Relaxed surfaces of Sc5AsS4 (Immm)

Miller indices refer to the conventional cell with roughly a = 3.7 Å, b = 5.3 Å, c = 18.7 Å. A slab's termination, or an adsorbate's site, needn't be the most stable one. Unless it was free, the lattice is the bulk crystal's, which may come from another functional.

A (010) slab with H added as an adsorbate (6 As, 1 H, 24 S and 30 Sc atoms), relaxed in RPBE with the first 40 atoms held:
61
Lattice="7.5362 0 0 0 18.8139 0 0 0 20.2282" pbc="T T F"
S 1.884 1.88 6.036
S 5.652 1.88 6.036
As 1.884 9.407 5.975
As 5.652 9.407 5.975
S 1.884 16.934 6.036
S 5.652 16.934 6.036
S 1.884 5.586 6.089
S 5.652 5.586 6.089
S 1.884 13.227 6.089
S 5.652 13.227 6.089
Sc 0 0 6.326
Sc 3.768 0 6.326
Sc 0 3.732 6.42
Sc 3.768 3.732 6.42
Sc 0 7.512 6.379
Sc 3.768 7.512 6.379
Sc 0 11.302 6.379
Sc 3.768 11.302 6.379
Sc 0 15.082 6.42
Sc 3.768 15.082 6.42
As 0 0 8.864
As 3.768 0 8.864
Sc 1.884 1.948 8.864
Sc 5.652 1.948 8.864
S 0 3.781 8.864
S 3.768 3.781 8.864
Sc 1.884 5.615 8.864
Sc 5.652 5.615 8.864
S 0 7.506 8.864
S 3.768 7.506 8.864
Sc 1.884 9.407 8.864
Sc 5.652 9.407 8.864
S 0 11.308 8.864
S 3.768 11.308 8.864
Sc 1.884 13.199 8.864
Sc 5.652 13.199 8.864
S 0 15.033 8.864
S 3.768 15.033 8.864
Sc 1.884 16.865 8.864
Sc 5.652 16.865 8.864
Sc 0 3.734 11.314
Sc 3.768 3.753 11.305
Sc 0 15.08 11.314
Sc 3.768 15.061 11.305
Sc 3.768 0 11.41
Sc 0 7.514 11.353
Sc 3.768 7.511 11.351
Sc 0 11.3 11.353
Sc 3.768 11.303 11.351
Sc 0 0 11.627
S 1.909 1.912 11.629
S 5.627 1.912 11.629
S 1.88 5.6 11.635
S 5.656 5.6 11.635
S 1.88 13.214 11.635
S 5.656 13.214 11.635
S 1.909 16.902 11.629
S 5.627 16.902 11.629
As 1.885 9.407 11.752
As 5.651 9.407 11.752
H 0 0 13.483

A (010) slab with H added as an adsorbate (6 As, 1 H, 24 S and 30 Sc atoms), relaxed in RPBE with the first 40 atoms held:
61
Lattice="7.5362 0 0 0 18.8139 0 0 0 20.2282" pbc="T T F"
S 1.884 1.88 6.036
S 5.652 1.88 6.036
As 1.884 9.407 5.975
As 5.652 9.407 5.975
S 1.884 16.934 6.036
S 5.652 16.934 6.036
S 1.884 5.586 6.089
S 5.652 5.586 6.089
S 1.884 13.227 6.089
S 5.652 13.227 6.089
Sc 0 0 6.326
Sc 3.768 0 6.326
Sc 0 3.732 6.42
Sc 3.768 3.732 6.42
Sc 0 7.512 6.379
Sc 3.768 7.512 6.379
Sc 0 11.302 6.379
Sc 3.768 11.302 6.379
Sc 0 15.082 6.42
Sc 3.768 15.082 6.42
As 0 0 8.864
As 3.768 0 8.864
Sc 1.884 1.948 8.864
Sc 5.652 1.948 8.864
S 0 3.781 8.864
S 3.768 3.781 8.864
Sc 1.884 5.615 8.864
Sc 5.652 5.615 8.864
S 0 7.506 8.864
S 3.768 7.506 8.864
Sc 1.884 9.407 8.864
Sc 5.652 9.407 8.864
S 0 11.308 8.864
S 3.768 11.308 8.864
Sc 1.884 13.199 8.864
Sc 5.652 13.199 8.864
S 0 15.033 8.864
S 3.768 15.033 8.864
Sc 1.884 16.865 8.864
Sc 5.652 16.865 8.864
Sc 0.042 3.796 11.299
Sc 3.726 3.796 11.299
Sc 3.772 7.525 11.35
Sc 7.532 7.525 11.35
Sc 3.772 11.289 11.35
Sc 7.532 11.289 11.35
Sc 0.042 15.018 11.299
Sc 3.726 15.018 11.299
Sc 4.041 0 11.538
Sc 7.263 0 11.538
S 5.652 2.098 11.503
S 5.652 16.716 11.503
S 5.652 5.627 11.626
S 5.652 13.187 11.626
S 1.884 1.873 11.684
S 1.884 5.635 11.658
S 1.884 13.179 11.658
S 1.884 16.941 11.684
As 1.884 9.407 11.76
As 5.652 9.407 11.755
H 5.652 0 12.893

A (010) slab with OH added as an adsorbate (6 As, 1 H, 1 O, 24 S and 30 Sc atoms), relaxed in RPBE with the first 40 atoms held:
62
Lattice="7.5362 0 0 0 18.8139 0 0 0 20.2282" pbc="T T F"
S 1.884 1.88 6.036
S 5.652 1.88 6.036
As 1.884 9.407 5.975
As 5.652 9.407 5.975
S 1.884 16.934 6.036
S 5.652 16.934 6.036
S 1.884 5.586 6.089
S 5.652 5.586 6.089
S 1.884 13.227 6.089
S 5.652 13.227 6.089
Sc 0 0 6.326
Sc 3.768 0 6.326
Sc 0 3.732 6.42
Sc 3.768 3.732 6.42
Sc 0 7.512 6.379
Sc 3.768 7.512 6.379
Sc 0 11.302 6.379
Sc 3.768 11.302 6.379
Sc 0 15.082 6.42
Sc 3.768 15.082 6.42
As 0 0 8.864
As 3.768 0 8.864
Sc 1.884 1.948 8.864
Sc 5.652 1.948 8.864
S 0 3.781 8.864
S 3.768 3.781 8.864
Sc 1.884 5.615 8.864
Sc 5.652 5.615 8.864
S 0 7.506 8.864
S 3.768 7.506 8.864
Sc 1.884 9.407 8.864
Sc 5.652 9.407 8.864
S 0 11.308 8.864
S 3.768 11.308 8.864
Sc 1.884 13.199 8.864
Sc 5.652 13.199 8.864
S 0 15.033 8.864
S 3.768 15.033 8.864
Sc 1.884 16.865 8.864
Sc 5.652 16.865 8.864
Sc 0 3.736 11.309
Sc 3.768 3.769 11.301
Sc 3.768 7.512 11.35
Sc 3.768 11.301 11.349
Sc 3.769 15.044 11.3
Sc 0.001 15.075 11.306
Sc 3.767 0.001 11.399
Sc 0 7.516 11.352
Sc 0 11.296 11.352
S 1.913 1.916 11.617
S 5.623 1.917 11.614
S 1.878 5.604 11.64
S 5.658 5.603 11.64
S 1.878 13.21 11.642
S 5.659 13.21 11.642
S 1.914 16.895 11.617
S 5.625 16.897 11.625
Sc 0.003 0.002 11.81
As 1.886 9.406 11.755
As 5.651 9.406 11.755
O 7.535 18.807 13.706
H 7.297 18.363 14.527

A (010) slab (6 As, 24 S and 30 Sc atoms), relaxed in RPBE with the first 40 atoms held:
60
Lattice="7.5362 0 0 0 18.8139 0 0 0 20.2282" pbc="T T F"
S 1.884 1.88 6.036
S 5.652 1.88 6.036
As 1.884 9.407 5.975
As 5.652 9.407 5.975
S 1.884 16.934 6.036
S 5.652 16.934 6.036
S 1.884 5.586 6.089
S 5.652 5.586 6.089
S 1.884 13.227 6.089
S 5.652 13.227 6.089
Sc 0 0 6.326
Sc 3.768 0 6.326
Sc 0 3.732 6.42
Sc 3.768 3.732 6.42
Sc 0 7.512 6.379
Sc 3.768 7.512 6.379
Sc 0 11.302 6.379
Sc 3.768 11.302 6.379
Sc 0 15.082 6.42
Sc 3.768 15.082 6.42
As 0 0 8.864
As 3.768 0 8.864
Sc 1.884 1.948 8.864
Sc 5.652 1.948 8.864
S 0 3.781 8.864
S 3.768 3.781 8.864
Sc 1.884 5.615 8.864
Sc 5.652 5.615 8.864
S 0 7.506 8.864
S 3.768 7.506 8.864
Sc 1.884 9.407 8.864
Sc 5.652 9.407 8.864
S 0 11.308 8.864
S 3.768 11.308 8.864
Sc 1.884 13.199 8.864
Sc 5.652 13.199 8.864
S 0 15.033 8.864
S 3.768 15.033 8.864
Sc 1.884 16.865 8.864
Sc 5.652 16.865 8.864
Sc 0 3.731 11.308
Sc 3.768 3.731 11.307
Sc 0 15.085 11.307
Sc 3.768 15.085 11.307
Sc 0 0.001 11.399
Sc 3.768 0.001 11.402
Sc 0 7.511 11.351
Sc 3.768 7.512 11.35
Sc 0 11.305 11.351
Sc 3.768 11.305 11.351
S 1.884 5.588 11.64
S 5.652 5.589 11.64
S 1.884 13.228 11.639
S 5.652 13.228 11.639
S 1.885 1.881 11.691
S 5.651 1.881 11.69
S 1.885 16.934 11.689
S 5.651 16.934 11.69
As 1.884 9.409 11.759
As 5.653 9.409 11.759

A (105) slab with H added as an adsorbate (3 As, 1 H, 12 S and 15 Sc atoms), relaxed in RPBE with the first 20 atoms held:
31
Lattice="5.3282 0 0 -2.6641 13.3128 0 0 0 20.2918" pbc="T T F"
As 0 7.99 5.867
S 2.664 0.009 6.114
S 0 2.619 6.148
S 2.664 5.25 6.117
S 2.664 10.696 6.131
Sc 0 5.306 6.333
Sc 2.664 7.986 6.359
Sc 0 10.658 6.402
Sc 2.664 2.627 6.5
Sc 2.664 13.306 6.489
Sc 0 8.028 8.838
S 2.664 7.994 8.835
As 0 5.314 8.896
Sc 2.664 5.314 8.896
Sc 2.664 10.643 8.888
S 0 10.659 8.857
Sc 0 13.298 8.904
S 2.664 13.282 8.935
Sc 0 2.6 8.954
S 2.664 2.634 8.957
Sc -0.001 10.632 11.322
Sc 2.665 2.645 11.44
Sc 2.664 13.299 11.397
Sc -0.001 5.325 11.471
S 0 8.011 11.55
S 2.663 5.325 11.625
Sc 2.664 7.985 11.586
S 2.665 10.656 11.609
S 0 13.249 11.642
As 0 2.641 11.904
H 2.666 8.004 13.42

A (105) slab with H added as an adsorbate (3 As, 1 H, 12 S and 15 Sc atoms), relaxed in RPBE with the first 20 atoms held:
31
Lattice="5.3282 0 0 -2.6641 13.3128 0 0 0 20.2918" pbc="T T F"
As 0 7.99 5.867
S 2.664 0.009 6.114
S 0 2.619 6.148
S 2.664 5.25 6.117
S 2.664 10.696 6.131
Sc 0 5.306 6.333
Sc 2.664 7.986 6.359
Sc 0 10.658 6.402
Sc 2.664 2.627 6.5
Sc 2.664 13.306 6.489
Sc 0 8.028 8.838
S 2.664 7.994 8.835
As 0 5.314 8.896
Sc 2.664 5.314 8.896
Sc 2.664 10.643 8.888
S 0 10.659 8.857
Sc 0 13.298 8.904
S 2.664 13.282 8.935
Sc 0 2.6 8.954
S 2.664 2.634 8.957
Sc -0.059 10.681 11.302
Sc 2.714 2.617 11.433
Sc 2.657 13.306 11.398
S 2.898 5.223 11.498
Sc 2.409 7.804 11.463
S -0.25 8.128 11.464
Sc 0.252 5.469 11.587
S 2.589 10.609 11.652
S -0.005 13.258 11.659
As 0.059 2.665 11.909
H 1.363 6.732 12.853

A (105) slab with OH added as an adsorbate (3 As, 1 H, 1 O, 12 S and 15 Sc atoms), relaxed in RPBE with the first 20 atoms held:
32
Lattice="5.3282 0 0 -2.6641 13.3128 0 0 0 20.2918" pbc="T T F"
As 0 7.99 5.867
S 2.664 0.009 6.114
S 0 2.619 6.148
S 2.664 5.25 6.117
S 2.664 10.696 6.131
Sc 0 5.306 6.333
Sc 2.664 7.986 6.359
Sc 0 10.658 6.402
Sc 2.664 2.627 6.5
Sc 2.664 13.306 6.489
Sc 0 8.028 8.838
S 2.664 7.994 8.835
As 0 5.314 8.896
Sc 2.664 5.314 8.896
Sc 2.664 10.643 8.888
S 0 10.659 8.857
Sc 0 13.298 8.904
S 2.664 13.282 8.935
Sc 0 2.6 8.954
S 2.664 2.634 8.957
Sc -0.002 10.636 11.309
Sc 2.664 2.626 11.438
Sc 2.663 13.302 11.395
Sc -0.003 5.309 11.455
S 2.661 5.329 11.623
S 0 8.004 11.556
S 2.665 10.643 11.599
S 0 13.245 11.647
As -0.001 2.636 11.918
Sc 2.659 7.974 11.924
O 2.658 7.999 13.808
H 2.115 7.818 14.585

A (105) slab with OH added as an adsorbate (3 As, 1 H, 1 O, 12 S and 15 Sc atoms), relaxed in RPBE with the first 20 atoms held:
32
Lattice="5.3282 0 0 -2.6641 13.3128 0 0 0 20.2918" pbc="T T F"
As 0 7.99 5.867
S 2.664 0.009 6.114
S 0 2.619 6.148
S 2.664 5.25 6.117
S 2.664 10.696 6.131
Sc 0 5.306 6.333
Sc 2.664 7.986 6.359
Sc 0 10.658 6.402
Sc 2.664 2.627 6.5
Sc 2.664 13.306 6.489
Sc 0 8.028 8.838
S 2.664 7.994 8.835
As 0 5.314 8.896
Sc 2.664 5.314 8.896
Sc 2.664 10.643 8.888
S 0 10.659 8.857
Sc 0 13.298 8.904
S 2.664 13.282 8.935
Sc 0 2.6 8.954
S 2.664 2.634 8.957
Sc -0.066 10.692 11.299
Sc 2.726 2.587 11.43
S -0.293 8.143 11.433
Sc 2.66 13.302 11.398
S 2.938 5.194 11.474
Sc 2.367 7.822 11.527
Sc 0.253 5.468 11.631
S 2.578 10.604 11.654
S -0.003 13.257 11.663
As 0.071 2.666 11.92
O 1.317 6.758 13.151
H 1.937 6.2 13.654

A (105) slab with AsS4Sc3 beyond the crystal's formula (8 As, 32 S and 38 Sc atoms), relaxed in r2SCAN:
78
Lattice="10.5344 0 0 -2.6336 13.1629 0 0 0 22.8631" pbc="T T F"
As 0.003 7.919 7.191
As 5.262 7.909 7.19
S 5.267 2.589 7.373
S 0 2.683 7.4
S 2.636 5.204 7.415
S 7.897 5.192 7.414
S 7.898 10.473 7.516
S 2.633 10.558 7.472
S 0.085 13.16 7.45
S 5.178 13.154 7.457
Sc -0.001 5.265 7.603
Sc 5.266 5.256 7.594
Sc 2.589 2.567 7.691
Sc 7.944 2.566 7.69
Sc 2.628 7.888 7.66
Sc 7.904 7.884 7.65
Sc -0.053 10.556 7.68
Sc 5.319 10.55 7.676
Sc 2.632 13.142 7.743
Sc 0.002 2.536 10.038
S 2.628 2.599 10.144
Sc 5.267 2.559 10.076
S 7.906 2.596 10.144
Sc 2.626 5.248 10.143
As 5.267 5.246 10.13
Sc 7.908 5.238 10.14
Sc -0.001 7.928 10.068
Sc 5.266 7.92 10.062
Sc 2.62 10.533 10.139
S 5.27 10.533 10.143
Sc 7.913 10.54 10.122
S 7.9 13.116 10.143
Sc -0.04 13.151 10.101
Sc 5.304 13.151 10.117
As 0 5.248 10.155
S 2.627 7.904 10.151
S 7.905 7.896 10.154
S -0.003 10.532 10.157
S 2.631 13.126 10.206
As 0 2.622 12.708
Sc 2.626 2.631 12.723
As 5.267 2.623 12.733
Sc 7.908 2.621 12.72
S 2.628 5.273 12.719
S 7.906 5.27 12.719
S 0 7.916 12.72
Sc 2.597 7.881 12.746
S 5.269 7.907 12.657
Sc -0.012 10.492 12.741
S 2.631 10.5 12.72
Sc 5.281 10.5 12.724
S 7.904 10.5 12.706
S -0.004 13.136 12.709
S 5.273 13.128 12.712
Sc -0.002 5.333 12.825
Sc 5.267 5.311 12.787
Sc 7.94 7.881 12.762
Sc 2.635 13.112 12.801
Sc 7.902 13.104 12.795
Sc 5.269 7.89 15.12
Sc 2.591 5.303 15.173
Sc 7.946 5.303 15.172
Sc 2.581 10.482 15.187
Sc 7.953 10.477 15.184
Sc -0.003 13.148 15.213
Sc 5.272 13.145 15.203
Sc 0.001 2.604 15.26
Sc 5.269 2.614 15.269
S 0.003 10.56 15.347
S 2.637 2.678 15.45
S 7.899 2.666 15.448
S 2.723 7.878 15.407
S 7.815 7.873 15.413
S 5.268 10.474 15.391
S 0 5.186 15.463
S 5.267 5.281 15.49
As 2.638 13.123 15.673
As 7.898 13.113 15.672

A (105) slab with S8Sc10 beyond the crystal's formula (6 As, 32 S and 40 Sc atoms), relaxed in r2SCAN:
78
Lattice="10.5344 0 0 -2.6336 13.1629 0 0 0 22.8631" pbc="T T F"
As 5.263 7.899 7.232
S 2.638 0.001 7.406
S -0.001 2.56 7.363
S 5.267 2.582 7.35
S 2.587 5.26 7.372
S 7.943 5.259 7.368
S 2.584 10.505 7.395
S 7.949 10.498 7.386
S 5.259 13.148 7.385
Sc -0.003 5.112 7.613
Sc 5.266 5.234 7.582
Sc 2.628 2.622 7.701
Sc 7.904 2.621 7.693
Sc 2.67 7.908 7.679
Sc 7.854 7.898 7.67
Sc 5.265 10.528 7.678
Sc -0.003 10.612 7.739
Sc 2.621 13.107 7.71
Sc 7.909 13.104 7.703
Sc 7.912 0.001 10.116
Sc -0.008 2.562 10.067
Sc 5.273 2.565 10.074
As 5.266 5.249 10.126
Sc 7.903 5.233 10.111
As 0 5.264 10.132
Sc 2.631 5.256 10.13
Sc 5.258 7.923 10.087
Sc 2.606 10.519 10.06
Sc 7.925 10.528 10.056
Sc -0.011 13.128 10.109
S 2.635 2.597 10.159
S 7.898 2.602 10.151
Sc 0.006 7.948 10.177
S 2.636 7.901 10.16
S 7.897 7.897 10.151
S 0.001 10.54 10.203
S 5.264 10.541 10.166
S 2.637 13.126 10.177
S 7.897 13.126 10.167
As 0 2.606 12.731
As 5.268 2.621 12.737
Sc 7.904 2.614 12.733
S 2.637 5.267 12.712
S 7.9 5.272 12.704
S 0.004 7.907 12.696
Sc 2.623 7.868 12.747
S 5.263 7.907 12.686
S 2.636 10.491 12.697
S 7.9 10.493 12.66
S 0.004 13.136 12.712
S 5.265 13.131 12.703
Sc 7.895 13.084 12.686
Sc 2.631 2.637 12.752
Sc 0.008 5.307 12.796
Sc 5.261 5.304 12.789
Sc 7.912 7.904 12.754
Sc -0.025 10.504 12.808
Sc 5.295 10.513 12.803
Sc 2.642 13.11 12.776
Sc 7.904 10.42 15.124
Sc 2.63 5.248 15.17
Sc 7.906 5.247 15.163
Sc -0.008 7.928 15.16
Sc 5.279 7.925 15.153
Sc 2.636 10.504 15.185
Sc 0.047 13.135 15.193
Sc 5.231 13.124 15.184
Sc 5.268 2.635 15.281
Sc 0.003 2.757 15.25
S 2.591 2.61 15.495
S 7.948 2.609 15.491
S 0.001 5.309 15.5
S 5.268 5.288 15.513
S 2.642 7.885 15.478
S 7.896 7.869 15.457
S -0.048 10.534 15.477
S 5.317 10.528 15.468
As 2.638 13.133 15.631

A (105) slab with S8Sc8 beyond the crystal's formula (8 As, 40 S and 48 Sc atoms), relaxed in r2SCAN:
96
Lattice="5.2672 0 0 0 26.3258 0 0 0 25.4957" pbc="T T F"
As 0 7.904 7.238
S 0 18.163 7.217
S 2.634 0.153 7.331
S 0 2.671 7.347
S 2.634 15.53 7.348
S 0 23.834 7.309
S 2.634 5.248 7.4
S 0 13.039 7.415
S 2.634 10.493 7.507
Sc 2.634 17.966 7.465
Sc 0 5.276 7.608
Sc 2.634 24.049 7.616
Sc 0 0.085 7.655
Sc 2.634 2.671 7.691
Sc 2.634 7.874 7.717
Sc 0 15.6 7.684
Sc 0 10.496 7.769
Sc 2.634 13.038 7.78
Sc 0 18.412 9.875
Sc 0 23.678 9.935
Sc 2.634 15.737 10.041
As 2.634 18.453 9.985
S 0 21.073 10.03
Sc 2.634 26.292 10.005
Sc 0 2.602 10.055
Sc 2.634 5.295 10.09
Sc 0 7.919 10.099
Sc 0 13.112 10.102
S 2.634 23.697 10.066
S 0 26.306 10.128
S 2.634 2.62 10.164
As 0 5.261 10.167
S 2.634 7.889 10.244
S 0 10.514 10.249
Sc 2.634 10.475 10.184
S 2.634 13.098 10.25
S 0 15.742 10.16
Sc 2.634 21.122 10.233
Sc 2.634 23.689 12.629
As 0 2.616 12.748
Sc 2.634 2.616 12.748
Sc 0 15.779 12.748
As 2.634 15.779 12.748
S 0 18.428 12.663
Sc 2.634 18.43 12.654
Sc 0 21.037 12.688
S 2.634 21.067 12.711
S 0 23.657 12.66
Sc 0 26.299 12.702
S 2.634 26.303 12.696
Sc 0 5.26 12.794
S 2.634 5.255 12.8
S 0 7.901 12.836
Sc 0 10.521 12.807
S 2.634 10.491 12.785
S 0 13.13 12.833
Sc 2.634 13.129 12.842
Sc 2.634 7.869 12.866
S 2.634 18.46 15.246
S 0 21.044 15.247
S 2.634 2.613 15.331
Sc 2.634 10.437 15.263
S 0 15.816 15.336
Sc 2.634 21.083 15.312
S 2.634 23.669 15.252
As 0 26.297 15.329
Sc 0 2.631 15.44
S 0 5.252 15.368
S 2.634 7.861 15.43
Sc 0 18.446 15.394
Sc 0 23.639 15.397
Sc 2.634 26.264 15.406
Sc 2.634 5.266 15.49
S 0 10.486 15.466
As 2.634 13.105 15.511
Sc 2.634 15.822 15.455
Sc 0 7.88 15.56
Sc 0 13.147 15.621
Sc 2.634 18.52 17.716
Sc 0 21.062 17.727
Sc 2.634 2.562 17.804
Sc 0 5.148 17.841
Sc 0 15.958 17.812
Sc 2.634 23.685 17.778
Sc 2.634 7.51 17.879
Sc 0 26.282 17.887
Sc 2.634 13.592 18.031
S 2.634 21.065 17.988
S 0 2.562 18.149
S 2.634 16.028 18.147
S 0 18.52 18.081
S 2.634 26.311 18.095
S 2.634 5.08 18.165
S 0 7.724 18.187
S 0 13.395 18.279
As 0 23.655 18.258

A (105) slab with S16Sc20 beyond the crystal's formula (6 As, 40 S and 50 Sc atoms), relaxed in r2SCAN:
96
Lattice="10.5344 0 0 -2.6336 13.1629 0 0 0 25.4957" pbc="T T F"
As 5.267 7.898 7.237
S 2.634 0.008 7.417
S -0.002 2.577 7.393
S 5.262 2.587 7.352
S 2.56 5.263 7.373
S 7.969 5.259 7.372
S 2.59 10.507 7.373
S 7.94 10.502 7.414
S 5.266 13.16 7.385
Sc 5.262 5.235 7.578
Sc 2.569 2.676 7.725
Sc 7.952 2.658 7.713
Sc 2.624 7.872 7.705
Sc 7.9 7.862 7.711
Sc 5.257 10.525 7.696
Sc -0.001 10.6 7.746
Sc 2.628 13.114 7.7
Sc 7.904 13.132 7.738
Sc -0.003 5.14 7.992
Sc 7.939 5.244 10.046
Sc 5.253 7.913 10.045
Sc 2.586 10.457 10.042
Sc 7.917 0.018 10.087
Sc -0.001 2.59 10.057
Sc 5.274 2.583 10.053
Sc 2.59 5.247 10.052
As 5.264 5.25 10.133
Sc 0.005 7.945 10.059
Sc 7.941 10.492 10.098
Sc -0.017 13.131 10.097
S 2.643 2.586 10.192
S 7.896 2.607 10.178
S 2.629 7.87 10.182
S 7.895 7.889 10.19
S -0.002 10.527 10.217
S 5.263 10.544 10.198
S 2.638 13.102 10.166
S 7.895 13.138 10.205
As 0 2.616 12.748
As 5.267 2.616 12.748
Sc 7.908 2.607 12.735
S 2.622 5.263 12.731
S 7.916 5.274 12.721
S -0.002 7.874 12.706
Sc 2.623 7.874 12.706
Sc 7.903 7.913 12.733
S 2.638 10.486 12.745
Sc 2.641 13.119 12.729
Sc 7.892 13.119 12.721
Sc 2.627 2.626 12.761
Sc 0.009 5.276 12.775
Sc 5.26 5.277 12.766
S 5.263 7.91 12.75
Sc -0.003 10.483 12.763
Sc 5.278 10.522 12.789
S 7.903 10.522 12.79
S -0.015 13.121 12.774
S 5.278 13.133 12.764
S 2.638 2.626 15.317
S 7.892 2.647 15.303
S 0.006 5.257 15.291
S 5.263 5.294 15.329
S 2.638 7.852 15.297
S 7.903 7.869 15.278
S 0.006 10.507 15.306
S 5.272 10.525 15.313
Sc 0.001 2.643 15.438
Sc 5.261 2.65 15.443
Sc 2.617 5.214 15.408
Sc 7.918 5.265 15.398
Sc -0.041 7.904 15.398
Sc 7.896 10.451 15.437
As 2.636 13.146 15.363
Sc 5.311 13.149 15.443
Sc -0.038 13.152 15.45
Sc 5.314 7.938 15.454
Sc 2.648 10.482 15.451
Sc 0.003 0.093 17.503
Sc 7.901 7.795 17.749
Sc 2.583 2.575 17.783
Sc 7.965 2.557 17.771
Sc -0.004 5.264 17.758
Sc 5.273 5.282 17.796
Sc 2.644 7.87 17.8
Sc 0.001 10.534 17.785
Sc 5.277 10.523 17.791
Sc 2.639 13.161 17.917
S 5.273 2.646 18.144
S 0.002 2.656 18.103
S 2.635 5.236 18.111
S 7.901 5.224 18.079
S -0.039 7.894 18.082
S 5.311 7.888 18.123
S -0.069 13.137 18.124
S 5.34 13.133 18.123
As 2.634 10.497 18.258

A (105) slab with AsS4Sc beyond the crystal's formula (10 As, 40 S and 46 Sc atoms), relaxed in r2SCAN:
96
Lattice="10.5344 0 0 -2.6336 13.1629 0 0 0 25.4957" pbc="T T F"
S -0.005 12.976 7.141
As -0.004 7.891 7.207
As 5.272 7.9 7.197
S -0.092 2.564 7.416
S 5.359 2.575 7.414
S 7.901 5.197 7.387
S 2.635 5.332 7.437
S 2.635 10.568 7.44
S 7.896 10.554 7.449
S 5.266 13.147 7.42
Sc 0.05 5.214 7.562
Sc 5.218 5.225 7.563
Sc 2.636 7.927 7.643
Sc 7.9 7.898 7.648
Sc 7.9 2.588 7.696
Sc 0 10.528 7.685
Sc 5.261 10.531 7.7
Sc -2.503 13.15 7.671
Sc 2.503 13.154 7.672
Sc 5.276 7.932 10.04
Sc 0.08 2.568 10.067
S 2.635 2.647 10.13
Sc 5.189 2.567 10.064
As 0.002 5.236 10.122
Sc 2.633 5.216 10.053
As 5.267 5.253 10.123
Sc 7.904 5.263 10.074
Sc -0.013 7.894 10.054
Sc 2.642 10.542 10.09
Sc 7.893 10.518 10.096
S 2.623 13.131 10.129
Sc 5.263 13.121 10.094
S 7.905 13.121 10.127
S 7.901 2.59 10.168
S 2.632 7.903 10.165
S 7.901 7.898 10.155
S -0.002 10.507 10.175
S 5.268 10.531 10.179
As 0 2.616 12.748
Sc 2.634 2.58 12.7
As 5.267 2.616 12.748
S 7.901 5.273 12.718
S -0.001 7.905 12.733
S 5.267 7.9 12.732
Sc 7.907 7.87 12.735
Sc 5.273 10.504 12.728
Sc -2.619 13.109 12.716
Sc 2.618 13.112 12.706
S 5.266 13.134 12.74
Sc 7.901 2.653 12.796
Sc -0.015 5.286 12.779
S 2.635 5.262 12.756
Sc 5.283 5.283 12.789
Sc 2.627 7.892 12.768
Sc -0.006 10.526 12.761
S 2.634 10.495 12.764
S 7.902 10.49 12.762
S 0 13.122 12.778
S 2.633 2.643 15.327
S 2.633 7.865 15.317
S 7.902 7.889 15.32
S -0.001 10.498 15.341
S 5.269 10.493 15.33
Sc 7.902 0.016 15.442
S 7.9 2.586 15.366
Sc -0.08 2.665 15.429
Sc 5.345 2.666 15.432
S -0.004 5.274 15.369
Sc 2.638 5.274 15.401
S 5.277 5.264 15.367
Sc 0.008 7.877 15.4
Sc 5.259 7.853 15.405
Sc 7.914 10.502 15.442
Sc -0.003 13.133 15.422
As 2.634 13.143 15.372
As 7.899 13.16 15.374
Sc 2.625 10.464 15.456
Sc 2.635 2.645 17.8
Sc -0.131 5.246 17.825
Sc 5.398 5.241 17.823
Sc 2.639 7.864 17.795
Sc 7.901 7.867 17.811
Sc 0.001 10.498 17.847
Sc 5.316 0.008 17.933
Sc 10.484 0.019 17.934
Sc 5.265 10.469 17.853
S 0.005 7.842 18.046
S 2.633 0.036 18.108
S 0.092 2.669 18.08
S 5.175 2.657 18.082
S 2.635 5.249 18.076
S 5.266 7.828 18.055
S 5.266 13.064 18.058
As 2.629 10.496 18.299
As 7.905 10.505 18.289
S 7.905 5.42 18.355
